Relaxed surfaces of Ti2Cr2C3 (R-3m)

Miller indices refer to the conventional cell with roughly a = 3.0 Å, c = 27.8 Å. A slab's termination, or an adsorbate's site, needn't be the most stable one. Unless it was free, the lattice is the bulk crystal's, which may come from another functional.

A (0001) slab (6 C, 4 Cr and 4 Ti atoms), relaxed in r2SCAN:
14
Lattice="3.0107 0 0 -1.5053 2.6073 0 0 0 31.1966" pbc="T T F"
Cr 0 1.738 7.391
C 1.505 0.869 8.301
Ti 0 0 9.7
C 0 1.738 10.905
Ti 1.505 0.869 12.137
C 0 0 13.497
Cr 0 1.738 14.456
Cr 1.505 0.869 16.741
C 0 0 17.7
Ti 0 1.738 19.06
C 1.505 0.869 20.292
Ti 0 0 21.496
C 0 1.738 22.896
Cr 1.505 0.869 23.805

A (0001) slab with C4Cr4 beyond the crystal's formula (16 C, 12 Cr and 8 Ti atoms), relaxed in r2SCAN:
36
Lattice="3.0107 0 0 0 5.2146 0 0 0 37.6995" pbc="T T F"
C 0 5.213 7.557
Cr 1.505 0.809 8.236
Cr 0 3.518 8.345
C 1.505 2.567 9.2
Cr 0 1.82 10.556
Cr 1.505 4.274 10.584
C 0 0.021 11.492
C 1.505 2.602 11.654
Ti 1.505 0.871 12.889
Ti 0 3.476 12.933
C 0 1.739 14.142
C 1.505 4.35 14.154
Ti 0 0.005 15.371
Ti 1.505 2.606 15.379
C 1.505 0.871 16.733
C 0 3.479 16.732
Cr 0 1.74 17.709
Cr 1.505 4.348 17.705
Cr 1.505 2.606 19.991
Cr 0 5.212 19.994
C 1.505 0.866 20.967
C 0 3.475 20.967
Ti 0 1.74 22.321
Ti 1.505 4.341 22.329
C 0 5.21 23.545
C 1.505 2.606 23.558
Ti 1.505 0.869 24.766
Ti 0 3.474 24.81
C 0 1.743 26.045
C 1.505 4.324 26.207
Cr 0 0.071 27.115
Cr 1.505 2.526 27.144
C 0 1.778 28.499
Cr 1.505 0.828 29.355
Cr 0 3.537 29.464
C 1.505 4.347 30.142

A (0001) slab with Cr4 beyond the crystal's formula (12 C, 12 Cr and 8 Ti atoms), relaxed in r2SCAN:
32
Lattice="3.0107 0 0 0 5.2146 0 0 0 35.7664" pbc="T T F"
Cr 2.909 0.153 7.623
Cr 1.404 2.76 7.623
Cr 1.405 1.021 9.628
Cr 2.91 3.628 9.628
C 2.91 0.152 10.591
C 1.405 2.759 10.591
Ti 2.911 1.89 11.957
Ti 1.405 4.498 11.957
C 1.405 1.021 13.181
C 2.911 3.628 13.181
Ti 2.911 0.152 14.413
Ti 1.406 2.759 14.413
C 2.911 1.891 15.767
C 1.406 4.498 15.767
Cr 1.406 1.021 16.741
Cr 2.911 3.628 16.741
Cr 2.921 0.174 19.025
Cr 1.416 2.781 19.025
C 2.921 1.912 19.999
C 1.415 4.519 19.999
Ti 1.416 1.043 21.353
Ti 2.921 3.651 21.353
C 2.922 0.174 22.586
C 1.416 2.781 22.586
Ti 2.922 1.912 23.809
Ti 1.416 4.519 23.809
C 1.417 1.043 25.176
C 2.922 3.651 25.176
Cr 2.922 0.174 26.138
Cr 1.417 2.781 26.138
Cr 1.424 1.042 28.144
Cr 2.93 3.649 28.143
